Relaxed structures: amorphous Si82Al18 oxynitride with 38% N

A learned potential made each cell by melting and quenching, and set its density. DFT then relaxed only the atoms.

A cell of the glass (Al5N19O31Si26), relaxed in r2SCAN:
81
Lattice="10.053 0 0 0 10.053 0 0 0 10.053" pbc="T T T"
N 1.188 0.242 0.229
N 5.287 1.769 0.246
Al 9.147 5.871 0.186
Si 8.206 8.822 0.246
Si 5.21 0.054 0.338
O 0.682 6.625 0.64
Si 9.94 3.092 0.762
O 1.485 3.439 0.949
Si 2.684 4.477 1.04
O 4.132 3.912 1.294
N 8.988 4.432 1.275
N 2.625 8.2 1.451
Si 5.249 2.798 1.647
Si 0.262 0.348 1.668
O 9.651 1.82 1.731
N 9.132 9.13 1.679
O 6.651 3.533 1.907
N 5.288 9.656 1.937
Si 1.58 6.955 2.016
O 2.38 5.559 2.186
Si 7.785 4.513 2.508
Si 4.001 8.586 2.473
O 7.055 5.974 2.756
O 4.673 7.143 2.765
O 0.831 9.966 3.183
N 4.893 2.224 3.269
Si 9.642 8.676 3.305
N 0.675 7.303 3.447
Si 5.084 0.486 3.451
Si 5.782 6.429 3.691
N 3.668 9.658 3.735
O 8.24 4.12 4.033
N 5.044 5.077 4.446
O 6.317 0.298 4.456
N 8.667 8.858 4.541
Al 2.185 0.092 4.601
Si 5.066 3.352 4.596
O 6.053 7.457 4.919
O 2.572 6.179 5.041
Si 0.994 6.61 5.053
O 0.254 5.178 5.17
O 2.043 1.609 5.286
Si 7.659 9.898 5.272
Si 8.755 4.82 5.435
O 6.233 2.973 5.638
O 3.662 3.583 5.577
Si 3.755 5.268 5.602
O 8.294 1.266 5.808
O 8.059 6.225 5.792
O 2.313 9.005 5.901
Si 6.997 7.392 6.261
O 0.571 7.401 6.45
Si 7.464 2.431 6.56
Al 2.625 2.461 6.618
N 7.233 9.069 6.746
N 8.648 3.705 6.786
Si 1.388 8.702 7.146
O 3.843 5.634 7.194
O 1.423 3.553 7.275
O 0.807 0.168 7.586
O 6.311 6.752 7.556
O 3.853 1.993 7.814
N 6.671 1.641 7.901
Si 10.012 3.683 7.895
Si 7.255 10.047 8.172
Si 5.204 2.337 8.624
O 5.262 3.983 8.716
O 0.019 5.211 8.727
Si 4.368 5.329 8.706
N 1.892 8.028 8.651
Si 0.144 0.755 8.962
Al 1.446 6.317 9.036
N 8.729 9.966 9.108
N 9.846 2.493 9.151
Al 6.354 7.304 9.189
O 2.801 5.162 9.517
N 6.452 9.224 9.543
O 3.827 9.661 9.648
O 4.932 6.453 9.678
N 7.987 7.182 9.99
Si 2.373 9.036 9.989

A cell of the glass (Al6N18O30Si24), relaxed in r2SCAN:
78
Lattice="9.8963 0 0 0 9.8963 0 0 0 9.8963" pbc="T T T"
O 1.421 1.755 0.322
Si 8.059 2.599 0.492
Si 9.66 5.221 0.785
N 1.4 4.854 0.879
Si 6.022 0.184 1.035
N 7.485 1.021 0.996
N 1.762 7.742 1.031
O 9.692 9.452 0.959
Si 2.457 6.179 1.06
O 5.535 5.55 1.393
O 4.968 1.307 1.543
Al 1.231 2.977 1.526
N 9.161 3.602 1.494
O 9.302 6.685 1.588
Si 0.279 8.083 1.672
O 3.123 3.104 2.147
O 6.034 8.862 2.09
O 3.079 5.911 2.539
O 2.905 0.343 2.686
Si 3.861 1.626 2.664
Si 6.08 5.394 2.931
O 0.766 2.018 2.965
O 7.58 4.857 3.061
Si 8.707 3.713 3.211
Si 3.376 4.473 3.157
O 0.423 8.698 3.263
Al 1.353 0.486 3.399
O 6.248 6.843 3.644
Si 6.155 8.424 3.622
O 7.946 2.419 3.747
N 4.97 4.42 3.746
O 9.879 4.374 4.149
O 7.642 9.122 4.137
O 4.391 1.944 4.177
N 2.686 4.004 4.633
Al 7.831 1.058 4.724
Al 9.269 8.652 4.724
N 5.078 9.048 4.725
Si 4.31 3.402 5.01
O 2.04 0.406 5.187
O 9.505 0.537 5.152
Si 1.138 4.125 5.29
Al 3.4 9.079 5.482
O 2.612 7.568 5.737
Si 0.841 1.122 6.13
O 0.771 2.72 6.061
N 6.799 1.045 6.166
N 9.779 7.886 6.239
Si 5.876 9.541 6.15
O 1.125 5.396 6.326
N 4.783 3.393 6.572
Si 1.35 6.993 6.574
O 6.524 8.26 6.941
O 4.39 9.699 6.969
Al 6.367 2.521 7.15
O 7.413 3.951 7.399
N 0.787 0.439 7.681
Si 0.04 8.697 7.76
O 2.671 2.404 8.085
Si 4.165 3.091 8.135
N 1.377 7.655 8.204
Si 6.841 8.072 8.536
Si 4.611 0.269 8.593
N 5.233 1.829 8.572
Si 7.492 4.873 8.711
N 8.445 8.854 8.696
Si 1.925 1.153 8.855
N 6.497 6.342 8.891
O 4.437 4.391 9.098
O 8.929 1.8 9.209
O 8.992 5.323 9.198
N 3.052 9.747 9.192
Si 2.549 8.088 9.418
N 5.793 9.196 9.401
Si 5.041 5.794 9.733
Si 8.644 0.274 9.832
N 3.635 6.761 9.767
O 7.054 3.748 9.87

A cell of the glass (Al5N19O31Si26), relaxed in r2SCAN:
81
Lattice="10.053 0 0 0 10.053 0 0 0 10.053" pbc="T T T"
N 2.376 5.686 0.067
Si 3.262 7.206 0.139
Si 0.261 2.148 0.31
Si 5.144 3.173 0.54
N 9.594 6.371 0.658
N 3.946 1.958 0.816
Si 0.992 5.317 1.014
N 0.795 3.582 1.107
O 0.491 8.939 1.148
N 9.377 1.31 1.5
Al 7.178 4.759 1.555
O 3.417 7.571 1.701
O 5.61 4.056 1.776
O 7.12 6.486 1.797
O 8.038 8.954 1.751
Si 8.559 7.135 1.907
Si 9.537 9.807 2.028
O 5.408 10.015 2.047
Si 4.131 1.018 2.301
N 8.452 3.815 2.428
Si 0.136 3.832 2.743
O 2.943 9.987 2.66
Si 8.581 2.174 2.8
N 0.985 5.327 2.8
Si 6.798 9.782 2.79
O 7.311 1.241 3.109
Si 3.118 8.392 3.052
N 9.187 7.226 3.504
O 4.406 1.957 3.603
O 9.515 9.747 3.654
O 1.798 7.752 3.77
N 9.987 2.503 3.862
Si 0.678 6.587 3.882
O 4.339 8.199 4.068
N 6.943 8.847 4.178
Si 8.634 8.584 4.503
O 6.181 6.45 4.919
Si 5.653 7.982 4.982
Si 4.718 2.538 5.129
O 5.682 3.869 5.08
O 0.577 5.955 5.441
Si 10.019 2.009 5.518
O 8.448 1.588 5.799
O 3.233 2.903 5.762
O 8.131 4.819 5.752
Si 6.473 5.108 5.789
O 0.79 0.687 6.092
N 5.558 1.392 6.069
N 8.993 8.621 6.128
N 0.538 3.421 6.38
Si 9.61 4.879 6.4
O 5.316 8.51 6.47
Si 7.118 1.543 6.715
O 1.641 8.207 6.691
Si 0.42 9.266 6.78
Si 2.24 3.556 6.893
Al 1.408 6.539 7.093
Al 5.118 0.015 7.241
O 5.981 5.434 7.257
N 2.635 5.197 7.36
O 7.258 2.897 7.601
O 7.024 0.15 7.704
Al 8.201 8.793 7.839
N 9.816 5.78 7.851
O 3.94 0.533 8.437
N 9.919 9.249 8.442
N 2.623 3 8.524
O 7.647 7.303 8.757
Si 3.079 4.615 8.923
Al 5.997 5.958 8.875
Si 7.668 3.194 9.126
Si 8.765 6.085 9.163
O 9.177 2.611 9.266
Si 3.046 1.539 9.357
O 4.671 4.328 9.435
O 4.677 6.983 9.451
O 2.317 8.36 9.497
N 7.523 4.873 9.589
Si 1.03 9.366 9.674
N 1.475 0.981 9.832
O 6.521 2.454 10.024

A cell of the glass (Al6N18O30Si24), relaxed in r2SCAN:
78
Lattice="9.8963 0 0 0 9.8963 0 0 0 9.8963" pbc="T T T"
Si 8.426 1.09 0.314
Si 1.175 6.052 0.335
Si 7.142 6.12 0.678
O 9.642 2.093 0.814
N 5.398 6.333 0.834
O 6.993 1.492 0.931
O 4.659 2.73 0.946
O 8.902 9.573 0.923
O 4.548 9.74 1.211
O 7.912 7.327 1.442
Al 3.379 3.894 1.471
O 7.777 4.866 1.53
Al 5.533 1.406 1.785
O 1.984 2.977 1.859
N 0.585 5.786 1.927
N 2.895 7.379 1.955
Si 0.521 2.436 2.189
Si 8.667 8.585 2.171
Si 4.45 6.519 2.351
Si 3.736 8.834 2.461
Si 9.006 5.055 2.587
O 4.054 4.99 2.659
Si 1.43 6.957 2.887
N 0.382 8.353 2.9
O 9.472 3.542 2.955
O 2.67 9.889 3.042
N 4.95 7.933 3.284
O 7.67 9.177 3.283
O 5.469 1.256 3.479
N 0.35 1.356 3.555
Si 1.132 9.734 3.66
O 8.507 5.696 3.965
O 1.886 6.268 4.309
Al 6.41 8.57 4.343
O 7.672 2.354 4.381
Si 9.288 2.308 4.707
Si 6.289 1.622 4.83
O 1.345 9.315 5.18
O 7.042 7.33 5.303
O 0.159 3.603 5.395
O 4.177 5.185 5.427
Si 7.987 6.086 5.507
Si 2.83 6.026 5.647
N 6.343 0.099 5.801
N 5.339 2.394 6.028
O 3.196 7.569 6.093
O 9.074 1.394 6.17
Al 5.408 4.234 6.177
N 7.086 4.899 6.367
N 9.467 6.238 6.426
Si 2.304 8.904 6.408
Si 0.283 4.688 6.654
N 3.285 0.401 6.785
Si 4.993 0.846 6.792
N 1.977 5.058 6.907
Al 7.916 0.062 7.069
O 8.51 8.426 7.505
O 1.222 8.471 7.513
Si 9.419 2.14 7.697
Si 9.798 7.471 7.672
O 1.109 1.884 7.795
N 9.199 3.837 7.851
Si 2.622 1.478 8.05
Si 7.576 4.54 7.975
O 4.417 5.511 8.105
Si 3.011 4.557 8.188
N 3.504 2.946 8.303
N 5.269 0.702 8.53
N 8.38 1.139 8.525
O 6.451 3.517 8.523
O 7.443 5.835 9.007
Al 5.204 2.516 9.111
N 0.272 6.68 9.109
O 4.038 8.018 9.105
O 2.733 0.494 9.377
Si 4.172 9.622 9.431
Si 4.245 6.433 9.468
N 2.766 5.297 9.87

A cell of the glass (Al5N19O31Si26), relaxed in r2SCAN:
81
Lattice="10.053 0 0 0 10.053 0 0 0 10.053" pbc="T T T"
O 3.138 2.529 0.147
N 6.048 2.504 0.125
Si 7.142 3.817 0.116
Al 6.948 0.928 0.343
Si 1.909 5.906 0.386
O 8.714 1.03 0.465
N 6.21 5.319 0.508
N 1.052 7.434 0.603
N 3.577 6.135 0.74
Si 2.223 8.748 0.692
O 1.6 0.218 0.788
Si 9.383 7.514 0.896
Si 2.3 1.643 1.185
N 8.473 3.47 1.242
Si 9.374 2.012 1.573
O 1.386 5.093 1.673
N 8.513 6.215 1.663
N 0.982 2.509 1.761
O 9.031 8.719 1.925
Si 6.796 5.933 1.983
O 6.763 0.371 2.06
O 3.494 1.239 2.242
N 3.169 8.566 2.16
Si 8.654 4.657 2.449
Al 3.857 6.884 2.456
Si 1.243 3.898 2.726
O 5.86 7.113 2.732
Si 8.218 9.817 2.741
N 9.248 1.092 3.102
Si 3.145 9.962 3.098
N 7.118 4.755 3.207
O 9.847 4.25 3.443
Al 6.144 0.7 3.816
O 1.806 0.222 3.888
O 3.498 6.043 3.922
N 2.238 3.72 4.063
N 7.29 9.24 4.106
O 6.52 2.274 4.239
Si 6.624 7.623 4.24
O 4.443 10.004 4.199
Si 0.357 0.777 4.399
Si 6.633 3.842 4.638
Si 3.519 4.677 4.824
O 5.084 4.278 4.93
N 7.937 6.865 4.892
O 5.305 7.794 5.214
O 9.831 9.55 5.159
Al 8.576 8.464 5.515
Si 1.347 3.607 5.595
N 0.678 1.943 5.657
Si 4.711 9.213 5.69
N 7.756 4.096 5.963
Al 8.815 5.674 5.996
O 5.803 0.22 6.201
N 2.792 4.326 6.391
N 0.398 4.891 6.364
O 9.381 7.377 6.942
N 3.61 9.131 6.909
O 7.778 9.133 7.105
Si 0.449 1.316 7.307
Si 1.761 5.354 7.336
O 2.3 6.897 7.312
O 7.244 1.809 7.361
Si 8.117 3.175 7.374
Si 6.739 0.32 7.541
O 1.955 1.232 7.908
O 9.573 2.52 7.868
O 9.992 9.895 7.891
Si 3.454 7.781 8.01
Si 9.089 8.554 8.021
Si 3.213 0.253 8.152
O 4.395 1.382 8.346
O 4.696 6.8 8.46
O 7.729 4.094 8.671
O 4.499 4.214 8.867
O 1.608 5.174 9.001
O 6.484 9.955 9.061
N 3.039 8.93 9.239
Si 4.551 2.664 9.388
O 8.761 7.985 9.486
Si 4.758 5.631 9.653

A cell of the glass (Al6N20O31Si26), relaxed in r2SCAN:
83
Lattice="10.1138 0 0 0 10.1138 0 0 0 10.1138" pbc="T T T"
Si 6.979 7.432 0.144
O 8.055 8.665 0.077
N 5.191 1.417 0.208
N 8.107 1.712 0.608
O 0.613 2.239 0.716
Si 3.967 7.805 0.757
N 3.702 3.711 0.948
O 7.622 5.986 0.879
O 5.641 7.869 0.993
Al 2.45 2.099 1.345
Si 6.539 1.81 1.423
N 0.126 9.721 1.362
Si 9.569 1.284 1.546
O 2.84 8.327 1.854
N 6.23 3.454 2.085
O 0.492 7.204 2.221
Si 4.687 4.205 2.309
Al 7.464 4.906 2.348
O 4.68 5.881 2.314
Si 1.213 8.645 2.333
O 6.694 0.786 2.725
O 2.351 1.38 2.915
O 9.118 4.554 2.977
N 9.269 1.675 3.163
Al 0.211 5.881 3.305
O 3.894 3.78 3.641
N 6.812 5.951 3.668
Si 5.275 6.611 3.732
Si 7.948 0.864 3.787
O 1.73 5.326 3.879
N 1.175 9.264 3.972
O 5.524 8.226 4.057
Si 2.16 0.556 4.331
Al 8.994 3.36 4.482
O 9.301 6.832 4.499
O 8.114 9.401 4.492
Si 3.063 4.841 4.6
O 4.1 6.119 4.764
Al 9.861 8.512 4.941
O 3.663 0.286 4.969
O 7.709 1.958 5.029
Si 7.846 6.083 5.001
Si 6.592 8.743 5.206
O 0.34 3.535 5.359
O 8.14 4.607 5.514
O 1.586 1.378 5.644
N 6.129 0.039 6.028
N 7.048 7.266 6.02
N 2.906 3.952 6.085
Si 4.57 0.76 6.223
Si 1.471 2.894 6.254
N 5.261 2.367 6.424
Si 6.864 1.625 6.475
O 10.021 8.229 6.636
O 5.5 5.085 6.866
Si 4.447 3.811 6.951
Si 6.017 6.603 7.257
O 4.704 7.549 7.334
O 2.185 7.455 7.611
O 3.932 0.505 7.698
N 7.873 1.722 7.742
O 0.205 5.705 7.706
Si 0.579 7.324 7.764
N 0.944 2.814 7.963
Si 3.541 7.604 8.455
N 3.922 3.791 8.606
Si 0.382 4.339 8.582
N 6.811 6.62 8.757
O 10.086 0.34 9.003
Si 1.049 1.564 9.209
Si 7.834 2.487 9.162
O 8.957 4.018 9.174
Si 3.972 0.44 9.347
O 0.196 7.849 9.261
N 6.517 3.57 9.433
Al 7.477 5.08 9.409
N 3.842 8.886 9.545
N 2.574 1.237 9.839
Si 4.943 3.066 9.774
O 1.464 4.728 9.751
Si 3.098 4.807 9.761
N 3.588 6.448 9.795
Si 9.635 9.144 9.961
